Relaxed structures from a DFT study of an adlayer of C6H6 on Ru(10-11)

They can include metastable forms and reference structures, such as a clean host or a free molecule. Learned potentials proposed many of the starting structures, and made any amorphous part.

A slab (C18H18Ru56), relaxed in rev-vdW-DF2 with the first 28 atoms held:
92
Lattice="9.7555 0 0 -4.8777 9.4871 0 0 0 22.5" pbc="T T F"
Ru 3.493 0 6
Ru 8.371 1.355 6
Ru 3.493 2.711 6
Ru -1.385 4.066 6
Ru 3.493 5.421 6
Ru -1.385 6.777 6
Ru 3.493 8.132 6
Ru 0.866 0 6.343
Ru 5.743 1.355 6.343
Ru 0.866 2.711 6.343
Ru 5.744 4.066 6.343
Ru 0.866 5.421 6.343
Ru 5.744 6.777 6.343
Ru 0.866 8.132 6.343
Ru 7.241 0 8.058
Ru 2.363 1.355 8.058
Ru 7.241 2.711 8.058
Ru 2.363 4.066 8.058
Ru -2.515 5.421 8.058
Ru 2.363 6.777 8.058
Ru -2.515 8.132 8.058
Ru 4.614 0 8.401
Ru -0.264 1.355 8.401
Ru 4.614 2.711 8.401
Ru -0.264 4.066 8.401
Ru 4.614 5.421 8.401
Ru -0.264 6.777 8.401
Ru 4.614 8.132 8.401
Ru 6.091 1.357 10.143
Ru 6.085 4.074 10.14
Ru 1.213 5.426 10.132
Ru 6.08 6.792 10.145
Ru 1.217 8.137 10.145
Ru -3.667 9.477 10.146
Ru 1.212 2.717 10.15
Ru 8.363 -0.001 10.493
Ru 3.468 1.359 10.487
Ru -1.384 2.711 10.484
Ru 3.482 4.07 10.485
Ru -1.418 5.42 10.5
Ru 3.489 6.809 10.502
Ru -1.394 8.133 10.498
Ru 0.147 1.361 12.129
Ru 5.01 5.439 12.131
Ru 4.991 0.022 12.169
Ru 5.049 2.702 12.185
Ru 0.121 4.032 12.17
Ru 0.128 6.753 12.165
Ru 5.073 8.148 12.268
Ru 7.266 1.348 12.394
Ru 2.386 5.435 12.385
Ru 2.422 0.087 12.521
Ru 2.433 2.766 12.453
Ru 7.252 4.088 12.498
Ru -2.445 6.777 12.487
Ru 2.361 8.104 12.492
C 4.43 9.311 14.079
H -0.03 0.846 14.217
C 0.313 5.29 14.21
C 2.986 9.214 14.231
C 4.846 0.599 14.288
C 5.174 2.03 14.276
C 4.128 3.01 14.335
C -0.187 3.939 14.303
C -0.588 6.419 14.3
C 3.456 0.221 14.505
C -1.605 3.72 14.503
H 1.351 5.454 14.532
C -2.013 6.19 14.521
C 5.259 8.2 14.473
H 7.351 0.65 14.562
C 2.447 1.212 14.633
C 2.759 2.626 14.562
H 4.391 4.037 14.598
C 7.256 4.817 14.605
H 6.116 2.323 14.737
H 0.466 3.179 14.722
H -0.191 7.339 14.724
C 2.432 7.949 14.692
H -3.476 8.419 14.76
H 0.67 9.478 14.853
H 7.88 2.761 14.95
H -1.586 8.749 14.998
H 6.294 4.648 15.091
C 4.663 7.038 15.081
H 1.433 7.949 15.124
H 1.534 0.946 15.166
H 2.163 3.32 15.157
H -2.496 6.908 15.189
C 3.306 6.923 15.191
H 5.31 6.293 15.539
H 2.875 6.077 15.733

A slab (C18H18Ru56), relaxed in rev-vdW-DF2 with the first 28 atoms held:
92
Lattice="9.7555 0 0 -4.8777 9.4871 0 0 0 22.5" pbc="T T F"
Ru 3.493 0 6
Ru 8.371 1.355 6
Ru 3.493 2.711 6
Ru -1.385 4.066 6
Ru 3.493 5.421 6
Ru -1.385 6.777 6
Ru 3.493 8.132 6
Ru 0.866 0 6.343
Ru 5.743 1.355 6.343
Ru 0.866 2.711 6.343
Ru 5.744 4.066 6.343
Ru 0.866 5.421 6.343
Ru 5.744 6.777 6.343
Ru 0.866 8.132 6.343
Ru 7.241 0 8.058
Ru 2.363 1.355 8.058
Ru 7.241 2.711 8.058
Ru 2.363 4.066 8.058
Ru -2.515 5.421 8.058
Ru 2.363 6.777 8.058
Ru -2.515 8.132 8.058
Ru 4.614 0 8.401
Ru -0.264 1.355 8.401
Ru 4.614 2.711 8.401
Ru -0.264 4.066 8.401
Ru 4.614 5.421 8.401
Ru -0.264 6.777 8.401
Ru 4.614 8.132 8.401
Ru 1.214 0.006 10.122
Ru 6.09 1.359 10.145
Ru 1.221 2.711 10.133
Ru 6.074 4.067 10.144
Ru 1.188 5.42 10.119
Ru 6.075 6.791 10.14
Ru 1.216 8.134 10.158
Ru 3.493 1.362 10.511
Ru -1.4 2.741 10.475
Ru 3.489 4.091 10.513
Ru -1.414 5.418 10.478
Ru 3.481 6.769 10.532
Ru -1.399 8.155 10.48
Ru 3.484 9.465 10.483
Ru 0.13 1.362 12.102
Ru 0.157 6.781 12.118
Ru 5.021 2.678 12.211
Ru 0.087 4.037 12.168
Ru 4.981 5.461 12.184
Ru 5.006 8.142 12.224
Ru 0.104 9.483 12.195
Ru 2.34 0.002 12.391
Ru 7.236 4.085 12.376
Ru 7.331 1.4 12.454
Ru 2.411 2.674 12.495
Ru 2.346 5.423 12.511
Ru -2.397 6.768 12.521
Ru 2.368 8.181 12.473
C 4.692 0.929 14.291
C 5.564 2.087 14.331
C 0.312 2.919 14.268
C -0.086 4.295 14.284
C 5.18 5.858 14.286
C 4.686 7.23 14.306
C 0.308 9.078 14.344
C 0.912 5.34 14.392
C 6.612 5.676 14.425
C -2.745 8.1 14.444
C -4.178 8.339 14.364
H 3.647 1.102 14.531
C 6.975 1.796 14.546
H -0.445 2.167 14.478
C 1.681 2.56 14.533
C 1.727 8.783 14.479
C 7.468 0.461 14.564
C 2.647 3.598 14.637
H -1.087 4.534 14.622
C 2.274 4.996 14.637
H 3.666 7.379 14.642
H 0.578 6.328 14.716
C -2.258 6.767 14.668
H -0.371 8.298 14.67
H 5.21 2.983 14.847
H 6.917 4.673 14.751
H 4.588 5.1 14.794
H -2.137 8.917 14.841
H -4.524 9.29 14.766
H 8.467 0.306 14.967
H 1.864 1.591 15.005
H 7.579 2.574 15.018
H 3.6 3.347 15.092
H -1.293 6.6 15.146
H 1.971 7.94 15.142
H 2.879 5.694 15.214
